Relaxed structures: Fm-3m Cu(110) on Pnma Sr3SiO(100)

8 cells of Cu(110) on 1 of Sr3SiO(100), with [001] along [001]; the film is strained by −0.3% and −0.4% in the plane and +0.5% along its normal. The learned potential PET-MAD placed the film on the substrate, for up to three pairs of terminations. DFT then relaxed up to 6 Å on each side of the interface, with the rest of the substrate held and the rest of the film rigid, and the same atoms of each slab alone.

The interface (Cu80O14Si14Sr42), relaxed in r2SCAN+rVV10:
150
Lattice="7.1204 0 0 0 10.0566 0 0 0 50.4" pbc="T T F"
Sr 1.285 0.062 6.796
Sr 1.285 4.967 6.795
Sr 3.932 2.515 7.866
O 3.379 0.053 8.087
O 3.379 4.97 8.085
Sr 3.501 7.544 8.112
Si 0.223 7.542 8.228
Si 0.118 2.514 8.342
Sr 5.576 5.193 9.533
Sr 5.574 9.891 9.534
Sr 2.043 0.248 10.148
Sr 2.043 4.779 10.147
Si 3.635 7.543 11.5
O 7.112 0.012 11.644
Sr 6.735 2.515 11.631
O 7.113 5.014 11.643
Sr 0.329 7.543 11.615
Si 3.574 2.515 11.804
Sr 5.162 5.318 13.22
Sr 5.162 9.767 13.22
Sr 1.602 0.29 13.573
Sr 1.602 4.738 13.573
Sr 3.958 2.514 15.129
Si 7.096 7.543 15.057
O 3.56 0 15.173
O 3.56 5.028 15.173
Sr 3.163 7.543 15.218
Si 0.025 2.514 15.29
Sr 5.519 5.318 16.774
Sr 5.519 9.767 16.774
Sr 1.958 0.29 17.127
Sr 1.958 4.738 17.127
Si 3.585 7.543 18.61
O 0 0 18.727
Sr 6.723 2.514 18.683
O 0 5.028 18.727
Si 3.535 2.514 18.844
Sr 0.398 7.543 18.771
Sr 5.162 5.318 20.327
Sr 5.162 9.767 20.327
Sr 1.602 0.29 20.681
Sr 1.602 4.738 20.681
Sr 3.958 2.514 22.236
Si 7.096 7.543 22.164
O 3.56 0 22.281
O 3.56 5.028 22.281
Sr 3.163 7.543 22.325
Si 0.025 2.514 22.398
Sr 5.519 5.318 23.881
Sr 5.519 9.767 23.881
Sr 1.958 0.29 24.234
Sr 1.958 4.738 24.234
Si 3.553 7.548 25.524
O -0.001 0.031 25.845
Sr 6.769 2.519 25.767
O 7.118 5.009 25.844
Sr 0.416 7.547 25.839
Si 3.521 2.518 25.983
Sr 4.969 5.375 27.245
Sr 4.973 9.719 27.249
Sr 1.577 0.237 27.993
Sr 1.568 4.828 28
Si 7.074 7.562 29.001
O 3.669 5.099 29.201
O 3.674 10.017 29.205
Sr 3.542 2.534 29.771
Sr 2.982 7.565 29.9
Si 0.273 2.565 30.172
Sr 5.72 5.284 30.54
Sr 5.739 9.86 30.545
Cu 0.735 1.383 32.222
Cu 0.774 3.872 32.189
Cu 0.705 6.457 32.418
Cu 0.736 8.903 32.47
Cu 4.117 1.398 32.62
Cu 4.089 3.898 32.62
Cu 4.091 6.444 32.664
Cu 4.064 8.914 32.672
Cu 6.031 2.657 33.508
Cu 5.998 5.163 33.643
Cu 5.976 7.684 33.619
Cu 5.993 0.135 33.653
Cu 2.342 0.158 33.723
Cu 2.343 2.645 33.707
Cu 2.324 5.153 33.694
Cu 2.36 7.667 33.782
Cu 0.583 1.405 34.916
Cu 0.587 3.903 34.908
Cu 4.198 1.398 35.004
Cu 4.194 3.914 34.998
Cu 0.583 6.421 34.959
Cu 4.188 6.419 35.047
Cu 0.589 8.943 34.973
Cu 4.186 8.946 35.053
Cu 5.965 0.149 36.245
Cu 2.381 0.151 36.237
Cu 2.384 2.657 36.217
Cu 5.963 2.658 36.191
Cu 2.379 5.163 36.224
Cu 5.965 5.163 36.239
Cu 5.963 7.684 36.239
Cu 2.381 7.684 36.255
Cu 0.609 1.41 37.497
Cu 4.173 1.405 37.51
Cu 0.61 3.908 37.493
Cu 4.172 3.912 37.508
Cu 0.613 6.42 37.507
Cu 4.173 6.426 37.531
Cu 0.612 8.949 37.51
Cu 4.173 8.945 37.533
Cu 2.391 0.144 38.784
Cu 5.952 0.144 38.784
Cu 2.391 2.658 38.784
Cu 5.952 2.658 38.784
Cu 2.391 5.172 38.784
Cu 5.952 5.172 38.784
Cu 2.391 7.686 38.784
Cu 5.952 7.686 38.784
Cu 0.611 1.401 40.025
Cu 4.171 1.401 40.025
Cu 0.611 3.915 40.025
Cu 4.171 3.915 40.025
Cu 0.611 6.429 40.025
Cu 4.171 6.429 40.025
Cu 0.611 8.943 40.025
Cu 4.171 8.943 40.025
Cu 2.392 0.146 41.266
Cu 5.952 0.146 41.266
Cu 2.392 2.66 41.266
Cu 5.952 2.66 41.266
Cu 2.392 5.174 41.266
Cu 5.952 5.174 41.266
Cu 2.392 7.688 41.266
Cu 5.952 7.688 41.266
Cu 0.61 1.399 42.56
Cu 4.17 1.399 42.56
Cu 0.61 3.913 42.56
Cu 4.17 3.913 42.56
Cu 0.61 6.427 42.56
Cu 4.17 6.427 42.56
Cu 0.61 8.942 42.56
Cu 4.17 8.942 42.56
Cu 2.389 0.141 43.702
Cu 5.949 0.141 43.702
Cu 2.389 2.655 43.702
Cu 5.949 2.655 43.702
Cu 2.389 5.169 43.702
Cu 5.949 5.169 43.702
Cu 2.389 7.683 43.702
Cu 5.949 7.683 43.702

The strained slab of Fm-3m Cu(110) alone (Cu80), relaxed in r2SCAN+rVV10:
80
Lattice="7.1204 0 0 0 10.0566 0 0 0 25.6" pbc="T T F"
Cu 0.611 1.407 7.181
Cu 4.17 1.407 7.18
Cu 0.611 3.921 7.181
Cu 4.17 3.921 7.181
Cu 0.611 6.435 7.181
Cu 4.17 6.436 7.18
Cu 0.611 8.95 7.18
Cu 4.17 8.95 7.18
Cu 2.391 0.15 8.331
Cu 5.951 0.15 8.329
Cu 2.391 2.664 8.331
Cu 5.951 2.664 8.33
Cu 2.391 5.178 8.331
Cu 5.951 5.179 8.33
Cu 2.391 7.693 8.331
Cu 5.951 7.693 8.329
Cu 0.61 1.408 9.625
Cu 4.171 1.408 9.625
Cu 0.61 3.922 9.625
Cu 4.171 3.922 9.626
Cu 0.61 6.436 9.625
Cu 4.171 6.436 9.625
Cu 0.61 8.95 9.625
Cu 4.171 8.95 9.625
Cu 2.391 0.151 10.878
Cu 5.951 0.151 10.878
Cu 2.391 2.665 10.879
Cu 5.951 2.665 10.879
Cu 2.391 5.179 10.878
Cu 5.951 5.179 10.879
Cu 2.391 7.693 10.878
Cu 5.951 7.693 10.878
Cu 0.611 1.408 12.161
Cu 4.171 1.408 12.161
Cu 0.611 3.922 12.161
Cu 4.171 3.922 12.161
Cu 0.611 6.436 12.161
Cu 4.171 6.436 12.16
Cu 0.611 8.95 12.16
Cu 4.171 8.95 12.16
Cu 2.391 0.151 13.427
Cu 5.951 0.151 13.427
Cu 2.391 2.665 13.427
Cu 5.951 2.665 13.427
Cu 2.391 5.179 13.427
Cu 5.951 5.179 13.427
Cu 2.391 7.693 13.427
Cu 5.951 7.693 13.427
Cu 0.611 1.408 14.668
Cu 4.171 1.408 14.668
Cu 0.611 3.922 14.668
Cu 4.171 3.922 14.668
Cu 0.611 6.436 14.668
Cu 4.171 6.436 14.668
Cu 0.611 8.95 14.668
Cu 4.171 8.95 14.668
Cu 2.391 0.153 15.909
Cu 5.951 0.153 15.909
Cu 2.391 2.667 15.909
Cu 5.951 2.667 15.909
Cu 2.391 5.181 15.909
Cu 5.951 5.181 15.909
Cu 2.391 7.695 15.909
Cu 5.951 7.695 15.909
Cu 0.61 1.406 17.203
Cu 4.17 1.406 17.203
Cu 0.61 3.92 17.203
Cu 4.17 3.92 17.203
Cu 0.61 6.434 17.203
Cu 4.17 6.434 17.203
Cu 0.61 8.949 17.203
Cu 4.17 8.949 17.203
Cu 2.389 0.147 18.345
Cu 5.949 0.147 18.345
Cu 2.389 2.662 18.345
Cu 5.949 2.662 18.345
Cu 2.389 5.176 18.345
Cu 5.949 5.176 18.345
Cu 2.389 7.69 18.345
Cu 5.949 7.69 18.345
